Relaxed structures: amorphous SiO2/HfO2 with an oxide layer of 50% Eu and 50% Sr

Each slab has the added oxide between SiO2 below and HfO2 above. Learned potentials melted, quenched and relaxed it. DFT then relaxed only its middle, for up to 12 steps.

A slab (Eu4Hf24O106Si24Sr4), relaxed in r2SCAN:
162
Lattice="10.5 0 0 0 10.5 0 0 0 30" pbc="T T F"
O 2.996 5.014 5.436
O 5.366 3.873 5.837
O 5.246 6.572 5.776
Si 4.455 5.193 6.138
O 0.257 4.085 6.4
O 7.318 8.254 6.371
Si 1.819 4.564 6.503
O 7.016 1.911 6.575
O 10.146 8.079 6.725
Si 5.887 7.631 6.861
O 3.101 0.407 6.957
O 2.465 3.141 7.024
Si 5.922 2.995 7.096
O 4.772 8.794 7.114
O 1.563 6.036 7.167
Si 8.675 8.676 7.209
O 8.685 10.321 7.257
O 2.119 8.527 7.543
Si 8.118 1.306 7.609
Si 0.922 7.451 7.606
Si 3.167 1.871 7.705
O 9.255 2.443 7.72
Si 3.418 9.474 7.69
O 4.248 5.209 7.796
O 4.739 2.2 7.853
Si 10.026 3.853 7.853
O 6.521 4.073 8.187
O 6.17 6.789 8.234
O 9.201 5.213 8.254
O 8.483 7.932 8.634
Si 5.619 5.339 8.707
O 7.323 1.287 9.024
O 0.644 3.569 9.007
O 0.328 7.123 9.099
O 2.486 1.594 9.16
Si 9.276 6.598 9.153
O 3.622 9.763 9.292
Si 1.81 2.887 9.958
O 5.2 5.384 10.216
O 2.917 3.906 10.431
Si 6.955 0.957 10.538
O 8.896 6.287 10.695
O 5.464 0.407 10.797
Si 4.123 9.926 10.813
Sr 2.821 6.234 10.851
O 1.093 2.157 11.222
O 8.079 10.483 11.207
O 7.087 2.426 11.271
O 4.395 8.497 11.464
O 2.943 0.215 11.627
O 0.236 10.317 11.774
Si 1.51 0.827 12.022
Sr 4.993 3.842 11.993
Si 8.31 5.857 12.164
Si 9.252 0.172 12.317
O 8.753 4.252 12.393
O 6.752 5.985 12.354
Si 7.974 2.837 12.588
O 9.168 1.751 12.804
O 1.576 4.925 12.848
O 3.946 5.842 13.105
Eu 5.369 7.559 13.286
O 9.137 6.616 13.383
O 1.535 1.195 13.594
O 8.941 9.773 13.598
O 6.916 2.851 13.782
Si 2.798 4.981 13.888
O 3.564 3.609 14.38
Sr 10.476 4.204 14.374
O 5.237 10.027 14.444
O 3.533 8.029 14.704
O 6.967 7.419 14.819
Si 8.501 7.065 14.865
Si 1.577 0.841 15.171
Eu 6.246 1.311 15.236
Si 9.231 9.894 15.219
O 2.084 5.343 15.36
Si 4.079 9.402 15.385
O 0.206 0.032 15.545
O 9.34 8.293 15.596
O 2.831 10.428 15.563
O 8.141 0.383 15.834
O 8.815 5.698 15.77
O 1.555 2.244 15.983
O 4.639 2.139 16.496
Hf 3.222 3.571 16.49
Eu 2.967 7.003 16.68
O 4.276 5.279 16.845
O 4.577 8.828 16.831
Hf 7.938 5.425 17.552
O 6.566 4.06 17.722
O 1.538 4.06 17.995
Sr 0.148 1.655 18.109
O 6.626 6.821 18.273
O 9.221 4.003 18.405
O 1.352 7.03 18.472
O 1.416 10.108 18.535
O 6.599 10.354 18.49
O 3.973 3.56 18.643
O 9.266 6.757 18.63
O 9.285 10.15 18.638
Eu 5.295 1.71 18.687
O 4.049 7.035 18.722
Hf 5.185 5.268 18.769
Hf 5.315 8.833 18.824
O 4.034 10.397 18.831
Hf 0.337 5.283 18.998
Hf 0.156 8.715 19.064
O 1.669 1.826 19.998
O 7.029 1.896 20.021
Hf 7.98 10.489 20.044
O 7.008 5.127 20.062
Hf 2.628 0.019 20.177
Hf 8.274 3.417 20.25
Hf 7.958 6.976 20.247
Hf 2.781 3.416 20.252
Hf 2.779 7.045 20.298
O 6.862 8.634 20.259
O 1.696 5.226 20.442
O 9.427 1.76 20.61
O 4.237 5.252 20.63
O 1.563 8.665 20.557
O 4.106 1.787 20.694
O 9.534 5.171 20.695
O 9.389 8.585 20.667
O 4.161 8.651 20.657
O 3.014 3.446 22.307
O 8.264 3.445 22.299
O 3.026 6.956 22.304
O 8.277 6.956 22.294
O 3.012 10.468 22.309
O 8.264 10.468 22.298
O 0.294 3.451 22.505
O 5.543 3.452 22.503
O 0.304 6.955 22.495
O 5.553 6.956 22.492
O 0.294 10.458 22.504
O 5.542 10.458 22.503
Hf 4.425 1.705 22.795
Hf 9.677 1.704 22.788
Hf 4.438 5.204 22.786
Hf 9.69 5.203 22.781
Hf 4.437 8.706 22.788
Hf 9.69 8.705 22.779
Hf 1.769 3.451 23.894
Hf 7.02 3.451 23.887
Hf 1.775 6.953 23.888
Hf 7.027 6.954 23.88
Hf 1.767 10.456 23.895
Hf 7.02 10.457 23.887
O 8.322 5.203 24.25
O 8.322 8.708 24.248
O 0.62 1.704 24.318
O 3.063 1.707 24.276
O 5.872 1.706 24.316
O 8.314 1.706 24.267
O 0.63 5.208 24.312
O 3.071 5.204 24.258
O 5.882 5.209 24.308
O 0.63 8.701 24.311
O 3.071 8.707 24.26
O 5.883 8.703 24.309

A slab (Eu4Hf24O106Si24Sr4), relaxed in r2SCAN:
162
Lattice="10.5 0 0 0 10.5 0 0 0 29" pbc="T T F"
O 10.183 8.895 5.022
O 0.717 1.18 5.246
O 9.416 6.224 5.294
O 10.373 3.712 5.371
O 7.665 4.291 5.643
O 4.187 0.811 5.74
Si 0.645 10.102 5.718
O 5.076 3.48 5.785
Si 9.2 7.764 5.788
O 7.568 8.087 5.842
O 2.51 2.918 5.922
Si 9.216 4.729 5.947
O 2.205 9.547 5.873
Si 0.905 2.618 6.048
O 4.89 8.663 6.195
Si 3.995 2.358 6.314
Si 6.223 4.49 6.391
O 5.842 6.102 6.353
Si 3.746 9.859 6.414
Si 6.169 7.696 6.651
O 10.27 10.38 7.051
O 9.73 7.758 7.323
O 9.373 4.705 7.577
O 0.59 2.769 7.668
O 4.166 2.169 7.935
O 6.368 3.982 7.919
O 3.679 10.112 8.034
Si 9.988 9.17 8.065
O 6.127 0.39 8.216
O 6.428 7.874 8.275
Si 10.389 3.931 8.59
Si 4.596 0.791 8.697
O 0.977 9.071 8.685
O 8.571 9.499 8.742
Si 7.457 0.128 9.139
O 8.247 1.537 9.112
O 1.25 4.549 9.295
Si 5.699 4.369 9.356
O 4.059 4.5 9.475
O 2.507 6.756 9.474
O 6.261 5.783 9.815
Si 6.263 7.376 9.828
O 9.438 3.621 9.857
Si 1.571 8.069 9.854
Si 2.607 5.183 9.972
Si 8.164 2.684 10.244
O 4.448 1.03 10.263
O 6.604 3.346 10.327
O 4.853 7.921 10.386
O 6.804 10.406 10.625
O 2.541 9.089 10.731
O 0.386 7.595 10.804
O 7.402 7.731 10.923
Si 5.483 0.503 11.404
Si 3.881 8.563 11.501
O 2.578 4.97 11.594
O 8.41 2.22 11.734
O 4.718 9.789 12.178
Si 7.67 7.439 12.513
O 5.824 1.507 12.557
Sr 0.266 2.173 12.602
O 8.042 5.804 12.697
O 3.322 7.667 12.702
Eu 6.825 3.427 12.932
Eu 0.68 8.112 12.866
Si 3.2 4.394 13.058
O 4.821 4.555 13.083
O 8.954 8.177 13.094
O 2.465 3.006 13.388
O 6.385 7.739 13.47
O 0.367 10.202 13.512
O 9.285 3.831 13.67
Si 9.114 5.416 13.902
O 0.11 6.12 13.96
O 2.78 5.417 14.345
Sr 6.434 10.303 14.33
Eu 4.477 7.098 14.481
O 6.98 2.338 14.884
Si 10.262 0.044 14.994
O 10.45 1.657 15.051
O 2.282 7.813 15.285
O 8.48 5.572 15.377
O 8.797 10.023 15.396
Hf 1.301 5.924 15.607
O 4.543 0.903 15.73
Sr 2.332 2.132 15.805
Eu 9.096 3.213 15.91
O 5.125 8.722 15.968
O 0.916 9.999 16.093
Sr 8.207 7.831 16.33
Hf 5.716 2.384 16.407
O 0.761 4.215 16.391
O 4.401 3.885 16.487
Si 1.49 8.558 16.541
O 0.271 7.453 16.661
O 7.319 3.365 17.194
Hf 4.389 9.977 17.393
O 2.321 5.874 17.849
O 2.557 8.595 17.779
O 2.858 0.766 17.9
O 5.911 0.889 17.866
O 9.973 2.566 17.952
O 5.962 5.922 18.117
Hf 4.134 4.753 18.279
O 9.336 5.346 18.387
Hf 0.693 4.248 18.553
O 2.643 3.41 18.675
Hf 7.433 4.515 18.755
O 7.896 7.964 18.835
O 5.011 8.809 18.952
O 5.456 3.487 19.117
Hf 2.226 7.23 19.457
O 0.518 8.189 19.505
Hf 2.381 1.608 19.624
Hf 6.055 7.329 19.591
Hf 6.158 1.657 19.726
Hf 9.559 1.714 19.721
Hf 9.46 7.016 19.654
O 7.87 2.989 19.894
O 4.115 6.145 19.963
O 0.712 0.52 20.115
O 7.813 0.52 20.144
O 0.608 3.037 20.098
O 0.837 5.766 20.057
O 4.254 0.911 20.189
O 7.639 5.918 20.257
O 2.478 1.815 21.78
O 5.978 1.812 21.781
O 9.484 1.817 21.782
O 2.477 7.064 21.779
O 5.981 7.061 21.777
O 9.489 7.066 21.78
O 2.475 4.537 21.977
O 5.977 4.534 21.974
O 9.478 4.537 21.974
O 2.479 9.787 21.98
O 5.978 9.784 21.974
O 9.48 9.787 21.979
Hf 0.729 0.402 22.267
Hf 4.228 0.401 22.265
Hf 7.728 0.399 22.266
Hf 4.226 5.649 22.259
Hf 7.727 5.649 22.261
Hf 0.727 5.654 22.263
Hf 2.474 3.064 23.366
Hf 5.975 3.063 23.365
Hf 9.478 3.066 23.366
Hf 2.479 8.313 23.366
Hf 5.978 8.311 23.363
Hf 9.481 8.315 23.368
O 0.728 1.772 23.739
O 4.226 1.768 23.739
O 7.724 1.768 23.737
O 0.728 7.02 23.739
O 4.229 7.016 23.732
O 7.729 7.018 23.733
O 0.724 4.215 23.792
O 4.226 4.209 23.787
O 7.726 4.21 23.788
O 0.73 9.463 23.796
O 4.23 9.457 23.791
O 7.727 9.459 23.791

A slab (Eu4Hf24O106Si24Sr4), relaxed in r2SCAN:
162
Lattice="10.5 0 0 0 10.5 0 0 0 29" pbc="T T F"
O 1.71 0.561 5.072
O 2.025 3.406 5.199
O 8.828 3.955 5.51
O 2.77 6.049 5.462
O 9.518 6.581 5.452
O 10.242 9.147 5.546
O 4.935 7.755 5.575
O 2.35 8.626 5.58
Si 1.447 2 5.793
O 10.325 1.927 5.915
Si 1.227 9.735 5.915
O 7.623 1.511 6.02
Si 3.375 7.465 6.03
O 7.717 8.217 6.126
Si 2.111 4.739 6.175
Si 9.323 7.994 6.234
Si 8.882 2.516 6.287
Si 9.522 5.212 6.294
Si 6.15 8.318 6.546
O 5.924 9.937 6.639
O 0.576 4.932 6.674
Si 6.875 0.625 7.186
O 2.175 1.933 7.25
O 3.033 4.495 7.471
O 1.116 10.161 7.505
O 8.635 5.38 7.662
O 3.365 7.484 7.655
O 9.944 7.774 7.74
O 8.842 2.826 7.885
O 5.944 7.46 7.926
O 8.086 10.448 8.032
O 5.98 1.523 8.179
Si 1.67 0.915 8.402
Si 8.258 4.146 8.637
Si 4.543 7.228 8.745
O 6.67 3.954 8.86
O 0.185 1.282 8.987
Si 3.354 4.438 9.044
Si 9.226 0.528 9.198
Si 5.759 2.668 9.301
O 4.232 3.121 9.292
Si 9.956 8.114 9.3
O 4.268 5.748 9.365
O 2.774 0.545 9.506
O 0.99 8.014 9.843
O 9.502 9.566 9.809
O 2.034 4.291 9.963
O 4.649 8.182 10.021
O 8.957 4.16 10.076
O 9.055 7.08 10.2
O 8.674 1.506 10.379
O 6.088 2.179 10.803
Si 2.866 0.412 11.149
Si 9.165 2.894 11.102
Si 1.323 8.516 11.348
Si 1.285 4.27 11.416
O 0.339 5.587 11.417
O 1.484 10.093 11.549
O 0.212 3.022 11.556
Si 9.685 6.645 11.622
Si 4.258 8.315 11.587
O 4.081 9.942 11.699
O 2.928 1.812 11.84
O 2.683 7.755 11.764
Si 6.538 2.523 12.33
O 8.064 3.148 12.282
O 0.06 7.967 12.266
O 2.273 4.47 12.659
O 5.024 7.426 12.66
O 8.773 6.482 12.916
O 5.556 3.583 13.047
O 6.599 1.141 13.192
Sr 6.611 5.763 13.617
Eu 3.408 2.804 13.679
Sr 2.884 6.583 13.938
Hf 10.115 7.517 14.412
O 9.615 1.549 14.524
Si 6.037 0.603 14.611
O 1.324 8.532 14.583
O 5.923 9.5 14.771
O 0.596 5.827 14.944
O 4.601 1.282 14.966
O 1.695 2.369 15.26
O 3.312 4.572 15.331
O 9.337 9.102 15.281
Eu 0.532 0.096 15.502
O 8.254 6.767 15.537
O 7.42 3.868 15.673
O 7.011 0.971 15.908
Hf 1.423 4.238 15.857
Hf 8.658 2.179 15.959
Eu 7.396 8.875 16.317
Sr 3.972 9.727 16.38
O 5.483 7.303 16.639
Sr 4.9 3.077 16.784
O 9.892 3.849 16.765
Hf 8.254 5.274 16.755
O 9.563 0.867 17.185
O 1.756 9.669 17.365
O 1.793 4.878 17.746
O 3.747 1.19 17.885
O 6.612 5.217 17.993
O 9.629 6.005 18.151
O 5.737 9.444 18.179
Hf 5.6 7.265 18.509
O 7.603 7.798 18.577
O 6.234 2.413 18.761
Hf 10.455 4.213 18.818
O 3.377 7.455 18.783
O 0.999 2.569 19.089
Hf 1.926 8.975 19.09
O 8.688 3.303 19.206
Hf 6.077 0.526 19.325
Eu 9.816 1.025 19.341
O 3.617 3.596 19.269
O 0.111 8.438 19.29
Hf 2.898 5.445 19.353
Hf 2.873 1.777 19.499
Hf 6.73 4.131 19.647
Hf 9.135 7.195 19.623
O 4.947 5.64 19.937
O 1.407 0.202 20.048
O 7.882 0.201 20.082
O 1.032 5.429 20.133
O 4.363 0.389 20.229
O 8.062 5.559 20.233
O 2.808 1.678 21.762
O 6.308 1.685 21.767
O 9.802 1.682 21.756
O 2.816 6.926 21.758
O 6.323 6.933 21.761
O 9.807 6.928 21.753
O 2.815 9.651 21.95
O 9.809 9.654 21.946
O 2.813 4.399 21.958
O 6.312 4.406 21.964
O 9.812 4.4 21.954
O 6.313 9.655 21.957
Hf 1.061 0.266 22.235
Hf 4.563 0.27 22.248
Hf 8.061 0.274 22.241
Hf 1.062 5.513 22.239
Hf 4.563 5.517 22.247
Hf 8.065 5.521 22.243
Hf 2.809 2.928 23.35
Hf 9.808 2.929 23.346
Hf 2.814 8.18 23.34
Hf 6.318 8.183 23.346
Hf 9.813 8.182 23.336
Hf 6.31 2.935 23.354
O 1.053 1.632 23.711
O 4.556 1.635 23.724
O 8.061 1.64 23.72
O 1.062 6.885 23.706
O 4.568 6.886 23.716
O 8.072 6.889 23.718
O 1.06 4.076 23.773
O 4.557 4.079 23.778
O 8.062 4.083 23.775
O 1.064 9.326 23.761
O 4.563 9.326 23.77
O 8.066 9.333 23.768

A slab (Eu4Hf24O106Si24Sr4), relaxed in r2SCAN:
162
Lattice="10.5 0 0 0 10.5 0 0 0 29" pbc="T T F"
O 8.546 9.016 5.162
O 9.991 1.163 5.359
O 8.214 6.169 5.391
O 1.482 3.083 5.787
O 9.409 3.753 5.804
Si 7.879 7.685 5.925
Si 9.007 10.452 5.913
O 6.736 4.058 5.987
O 7.59 0.715 6.13
Si 10.462 2.546 6.148
O 2.165 5.665 6.07
O 6.249 7.796 6.08
Si 8.198 4.75 6.234
O 4.088 3.887 6.407
O 3.49 7.952 6.374
Si 2.477 4.132 6.555
O 5.176 10.099 6.596
Si 4.969 8.501 6.818
Si 5.566 3.624 7.036
Si 2.273 7.023 6.968
O 0.841 7.789 7.018
Si 6.334 0.602 7.148
O 9.816 9.944 7.238
O 5.664 2.043 7.348
O 8.616 7.689 7.363
O 10.492 2.224 7.73
Si 10.016 8.405 7.739
O 8.33 4.993 7.851
O 2.137 4.033 8.14
O 5.89 4.426 8.435
O 4.992 8.235 8.407
O 6.987 0.029 8.513
O 2.608 6.528 8.493
Si 7.31 4.896 9.115
Si 0.261 1.607 9.172
Si 1.978 5.215 9.245
O 1.839 1.415 9.268
O 10.356 8.354 9.336
O 3.569 10.194 9.274
O 0.365 5.274 9.655
O 6.935 6.316 9.747
Si 4.499 8.98 9.738
O 9.981 0.33 9.808
Si 7.086 10.152 10.112
O 8.245 4.097 10.18
Si 2.606 0.461 10.319
O 10.45 2.747 10.281
O 7.827 8.72 10.31
Si 9.873 4.256 10.494
Si 0.037 9.45 10.549
O 2.808 4.979 10.588
O 5.597 9.789 10.612
O 3.877 7.935 10.789
O 1.603 9.791 10.818
Si 7.443 7.281 10.97
O 7.652 0.774 11.106
O 3.069 1.299 11.605
O 8.614 6.551 11.722
O 4.962 4.116 12.042
O 6.131 7.203 11.992
O 10.085 9.024 12.033
O 10.066 4.362 12.06
Si 3.512 4.796 12.053
Si 4.559 7.572 12.222
Eu 0.756 2.34 12.624
Sr 7.295 4.641 12.664
O 3.65 6.302 12.725
Sr 0.217 6.58 12.745
Si 7.743 0.993 12.756
O 2.547 3.846 12.933
O 6.731 2.213 13.076
O 9.262 1.472 13.206
Eu 4.427 2.167 13.191
O 4.444 8.774 13.262
O 7.629 10.131 13.606
Eu 9.712 9.697 14.2
O 0.233 3.514 14.313
O 1.315 0.518 14.423
O 4.815 0.464 14.715
O 9.652 7.521 14.731
Si 4.583 9.347 14.782
O 8.136 4.999 14.914
O 3.508 2.852 15.29
O 3.085 9.191 15.423
Eu 8.717 2.959 15.553
O 5.655 8.486 15.628
Hf 1.586 3.548 15.677
Si 1.93 10.297 15.762
O 6.464 2.725 15.973
Hf 9.112 6.262 16.089
O 0.426 5.17 16.299
O 0.696 9.434 16.414
Hf 4.895 1.734 16.453
O 0.292 2.257 16.478
O 2.558 0.744 17.001
Sr 6.133 4.876 17.296
O 5.509 0.113 17.406
O 7.538 6.994 17.389
O 8.476 4.191 17.47
Hf 6.399 8.838 17.452
O 8.129 9.896 17.508
O 2.197 3.774 17.735
O 10.029 7.023 17.825
O 2.016 6.973 17.998
Hf 1.105 1.787 18.258
O 4.702 2.64 18.271
Hf 0.745 8.654 18.328
Hf 0.772 5.302 18.367
O 4.831 8.227 18.614
O 0.063 0.228 18.745
O 0.013 3.241 19.004
O 4.504 5.377 18.979
Sr 4.068 0.074 19.279
Hf 8.644 10.378 19.345
Hf 3.482 3.71 19.378
Hf 8.642 3.712 19.424
Hf 8.536 7.017 19.362
Hf 3.469 7.058 19.375
O 7.851 1.801 19.733
O 9.834 5.48 19.738
O 9.805 8.619 19.698
O 2.387 1.922 19.823
O 7.338 5.31 19.843
O 2.206 8.803 19.776
O 7.293 8.805 19.78
O 2.129 5.286 19.923
O 3.372 0.07 21.511
O 8.624 0.072 21.52
O 3.371 3.574 21.513
O 8.621 3.575 21.52
O 3.373 7.072 21.512
O 8.623 7.071 21.519
O 0.844 0.077 21.711
O 6.096 0.079 21.711
O 0.843 3.577 21.708
O 6.095 3.578 21.711
O 0.845 7.076 21.71
O 6.097 7.078 21.713
Hf 1.958 1.828 21.996
Hf 7.21 1.828 22.003
Hf 1.959 5.327 21.996
Hf 7.211 5.327 22.005
Hf 1.96 8.826 21.997
Hf 7.212 8.828 22.004
Hf 4.623 0.076 23.097
Hf 9.876 0.076 23.103
Hf 4.624 3.576 23.097
Hf 9.876 3.576 23.102
Hf 4.624 7.077 23.098
Hf 9.876 7.076 23.102
O 0.522 1.828 23.524
O 3.329 1.825 23.467
O 5.77 1.827 23.524
O 8.58 1.828 23.476
O 0.523 5.326 23.523
O 3.331 5.328 23.468
O 5.77 5.326 23.525
O 8.581 5.328 23.478
O 0.522 8.828 23.523
O 3.33 8.824 23.469
O 5.77 8.829 23.524
O 8.582 8.824 23.477

A slab (Eu4Hf24O106Si24Sr4), relaxed in r2SCAN:
162
Lattice="10.5 0 0 0 10.5 0 0 0 29" pbc="T T F"
O 1.194 2.421 5.1
O 9.444 0.815 5.459
O 3.773 2.955 5.525
O 1.853 4.984 5.482
O 1.628 7.661 5.577
O 5.391 8.342 5.733
Si 2.246 3.444 5.817
O 3.962 6.274 5.803
O 7.312 9.922 5.758
O 5.031 0.62 5.873
Si 0.433 1.247 5.921
O 1.341 10.381 5.878
O 9.752 8.802 6.048
Si 2.404 6.354 6.172
O 6.418 5.698 6.304
Si 0.856 8.887 6.316
Si 5.823 9.786 6.347
Si 8.786 10.09 6.311
Si 4.861 2.137 6.432
O 6.269 3.005 6.444
Si 5.295 6.881 6.447
Si 6.443 4.4 7.296
O 0.125 1.775 7.425
O 2.088 3.343 7.416
O 2.34 6.485 7.801
O 1.108 8.76 7.913
O 8.699 10.322 7.926
O 4.353 1.982 7.983
O 5.27 7.155 8.049
O 5.719 9.681 7.976
O 5.158 4.375 8.292
O 7.704 4.504 8.327
Si 0.986 2.712 8.405
Si 1.553 7.498 8.815
Si 5.941 8.342 8.904
O 0.121 3.906 9.052
Si 4.587 3.107 9.167
O 0.214 6.743 9.306
O 7.562 8.428 9.362
Si 8.29 9.955 9.401
O 1.17 1.595 9.619
Si 0.191 5.232 9.94
O 2.598 8.012 9.857
O 3.339 3.67 10.043
Si 7.917 4.343 9.978
O 7.166 0.365 10.053
O 8.118 2.762 10.223
O 5.543 2.421 10.287
O 5.148 8.4 10.33
O 9.677 10.052 10.254
O 9.183 5.262 10.508
Si 0.503 0.529 10.675
Si 6.97 1.769 10.85
O 1.44 5.21 10.904
O 3.965 6.131 10.862
Si 3.778 7.722 10.904
O 6.824 4.969 11.014
O 1.599 9.925 11.089
Si 3.005 4.846 11.175
Sr 8.966 7.551 11.658
O 0.083 1.271 12.04
O 3.228 8.338 12.327
O 6.879 1.531 12.396
Si 1.659 8.982 12.451
O 0.588 7.813 12.576
O 3.186 4.501 12.68
Si 7.189 4.919 12.684
Sr 4.552 2.549 13.015
O 8.27 3.821 13.042
O 7.733 6.383 13.275
Si 0.9 1.135 13.487
O 5.822 4.797 13.542
O 2.267 1.956 13.576
O 1.365 10.034 13.656
Eu 8.016 2.051 14.522
O 10.404 1.708 14.606
Eu 3.439 5.841 14.603
O 5.779 1.533 14.842
O 1.406 5.072 15.072
Hf 6.831 5.903 15.231
O 5.349 7.082 15.198
O 3.911 3.842 15.401
Sr 0.291 7.112 15.518
Eu 1.713 2.998 15.581
Sr 5.069 9.548 15.722
O 6.984 3.933 15.916
O 2.743 7.597 15.989
O 8.017 0.421 16.069
O 8.303 6.959 16.108
Hf 5.13 2.6 16.296
O 3.626 1.168 16.358
O 1.349 2.103 17.692
O 0.998 6.42 17.731
O 9.128 2.315 17.78
O 6.394 6.034 17.752
O 3.934 9.381 17.845
O 6.543 9.381 17.82
O 6.427 2.152 17.856
Hf 2.657 7.662 17.946
O 1.45 9.479 17.878
Hf 8.045 0.572 17.988
Hf 7.771 7.681 17.958
Hf 2.753 0.603 18.083
Eu 8.008 4.226 18.092
O 3.853 2.975 18.165
O 3.561 5.642 18.218
O 9.149 9.118 18.238
O 8.949 6.385 18.864
Si 3.219 4.254 18.98
Hf 0.096 2.302 19.256
Hf 0.232 5.866 19.436
Hf 5.307 9.429 19.428
O 4.211 0.724 19.529
O 9.777 4.093 19.513
Hf 5.356 6.033 19.498
Hf 0.226 9.532 19.459
O 9.508 0.652 19.585
Hf 5.42 2.373 19.581
O 4.184 7.666 19.557
O 1.758 4.184 19.694
O 6.736 0.646 19.903
O 1.534 0.66 19.893
O 6.759 4.119 19.883
O 1.305 7.703 19.915
O 6.728 7.679 19.869
O 4.324 4.241 20.159
O 0.39 2.42 21.562
O 5.64 2.419 21.564
O 0.389 5.922 21.561
O 5.639 5.922 21.562
O 0.389 9.422 21.56
O 5.639 9.419 21.561
O 2.918 2.413 21.758
O 8.167 2.414 21.759
O 2.917 5.912 21.758
O 8.168 5.912 21.76
O 2.917 9.413 21.758
O 8.167 9.413 21.757
Hf 1.804 0.663 22.047
Hf 7.054 0.663 22.046
Hf 1.805 4.163 22.046
Hf 7.055 4.165 22.047
Hf 1.805 7.663 22.044
Hf 7.055 7.663 22.046
Hf 4.39 2.412 23.148
Hf 9.641 2.414 23.148
Hf 4.39 5.912 23.147
Hf 9.641 5.913 23.146
Hf 4.391 9.412 23.146
Hf 9.64 9.413 23.147
O 0.436 0.668 23.52
O 5.686 0.665 23.518
O 0.436 4.168 23.516
O 5.685 4.167 23.519
O 0.436 7.668 23.517
O 5.686 7.668 23.519
O 3.245 0.662 23.572
O 8.495 0.663 23.571
O 3.244 4.162 23.573
O 8.495 4.163 23.575
O 3.245 7.662 23.57
O 8.496 7.663 23.572

A slab (Eu4Hf24O106Si24Sr4), relaxed in r2SCAN:
162
Lattice="10.5 0 0 0 10.5 0 0 0 29" pbc="T T F"
O 4.05 3.231 5.171
O 6.595 4.036 5.244
O 1.349 4.02 5.424
O 7.47 6.649 5.435
O 6.12 1.372 5.581
O 5.039 7.69 5.59
O 3.249 5.728 5.654
Si 5.555 2.891 5.756
O 9.084 4.483 5.843
O 6.96 9.418 5.791
Si 2.902 4.169 5.904
Si 7.578 5.099 6.008
Si 6.583 7.89 6.071
O 8.576 0.774 6.263
Si 0.034 3.964 6.408
Si 3.808 7.034 6.418
Si 7.029 0.372 6.517
O 2.605 8.134 6.528
O 0.008 2.388 6.796
O 0.534 10.145 6.76
Si 9.966 0.881 7.073
O 5.448 2.96 7.363
Si 1.488 8.949 7.414
O 2.979 3.756 7.495
O 6.995 5.216 7.544
O 0.316 5.029 7.6
O 6.71 7.757 7.695
O 4.504 6.445 7.792
O 0.514 7.755 7.97
O 6.599 0.377 8.142
Si 4.164 3.02 8.319
Si 6.077 6.374 8.262
O 2.411 9.719 8.5
O 9.461 0.794 8.602
Si 0.559 6.25 8.611
O 3.743 1.508 8.728
Si 7.829 0.842 9.196
Si 2.673 0.537 9.445
O 5.046 3.8 9.488
O 1.879 6.163 9.457
O 9.69 6.039 9.592
O 1.364 1.471 9.681
O 7.275 2.246 9.788
O 6.105 6.192 9.825
O 0.036 3.616 10.435
Si 6.484 3.584 10.352
O 7.654 10.213 10.366
Sr 7.914 7.515 10.517
O 7.896 4.459 10.68
Si 9.501 4.824 10.715
Si 1.297 2.65 10.816
Sr 3.668 6.756 10.815
O 3.221 0.136 10.935
O 2.792 3.357 10.857
O 5.578 8.602 10.887
Si 6.427 9.801 11.425
O 5.634 3.464 11.751
Si 3.981 3.519 12.028
O 5.593 0.526 12.059
O 9.813 5.551 12.14
O 1.066 1.987 12.248
Si 3.979 0.538 12.323
O 9.558 0.322 12.415
O 9.731 8.113 12.37
O 1.689 6.87 12.706
O 7.4 9.248 12.66
O 3.774 2.083 12.857
O 3.702 4.842 12.852
Si 0.114 6.785 12.947
Si 9.02 9.44 13.037
Si 0.187 1.129 13.332
O 3.646 9.998 13.516
O 1.079 10.342 13.847
O 10.117 2.066 14.443
O 10.257 6.604 14.513
Eu 3.053 6.373 14.639
O 8.929 9.473 14.624
O 5.222 7.728 14.724
Si 2.431 9.992 14.698
Eu 6.532 9.582 15.102
Sr 4.149 2.877 15.305
O 2.241 8.533 15.41
Sr 10.025 4.09 15.455
O 4.747 5.125 15.491
O 2.797 0.766 15.613
Hf 6.233 6.293 15.691
O 2.022 4.726 15.79
O 6.657 1.15 15.979
O 7.643 4.88 16.013
O 7.563 7.925 16.139
Eu 9.926 8.131 16.127
O 0.685 3.063 17.563
O 0.834 6.607 17.564
O 0.743 9.596 17.564
Eu 2.068 1.114 17.736
O 3.443 3.048 17.678
O 6.144 6.438 17.723
O 6.158 9.713 17.711
O 8.674 9.814 17.736
Hf 7.404 0.996 17.784
O 8.412 2.879 17.829
Hf 2.062 4.688 17.778
O 3.377 6.454 17.759
O 8.759 6.491 17.919
O 3.431 9.736 17.872
Hf 7.571 4.749 18.037
Hf 2.163 8.16 18.128
Hf 7.348 8.141 18.238
O 5.832 1.362 18.976
O 5.884 4.403 19.079
Hf 9.992 2.873 19.244
Hf 4.693 6.353 19.283
Hf 4.771 9.911 19.27
Hf 10.028 9.92 19.314
O 0.573 1.143 19.408
Hf 4.544 2.892 19.359
O 0.693 4.699 19.396
Hf 10.166 6.423 19.368
O 5.862 8.086 19.603
O 0.739 8.168 19.629
O 8.595 1.079 19.719
O 3.399 4.684 19.749
O 3.432 1.14 19.766
O 8.688 4.661 19.755
O 3.398 8.07 19.781
O 8.667 8.205 19.798
O 4.555 2.893 21.419
O 9.804 2.894 21.414
O 4.552 6.391 21.413
O 9.802 6.392 21.407
O 4.557 9.896 21.418
O 9.806 9.897 21.412
O 2.025 2.894 21.613
O 7.274 2.891 21.611
O 2.021 6.394 21.602
O 7.272 6.393 21.601
O 2.027 9.896 21.612
O 7.274 9.892 21.609
Hf 3.141 1.145 21.903
Hf 8.39 1.143 21.896
Hf 3.138 4.645 21.896
Hf 8.388 4.643 21.89
Hf 3.138 8.143 21.894
Hf 8.388 8.142 21.889
Hf 0.549 2.893 23.002
Hf 5.802 2.892 23.004
Hf 0.549 6.393 22.994
Hf 5.801 6.391 22.997
Hf 0.552 9.892 22.999
Hf 5.803 9.89 23.003
O 1.695 1.144 23.426
O 4.504 1.146 23.383
O 6.947 1.14 23.423
O 9.753 1.145 23.374
O 1.694 4.646 23.42
O 4.503 4.646 23.374
O 6.946 4.644 23.418
O 9.751 4.648 23.37
O 1.696 8.14 23.419
O 4.504 8.141 23.369
O 6.948 8.139 23.419
O 9.753 8.144 23.364
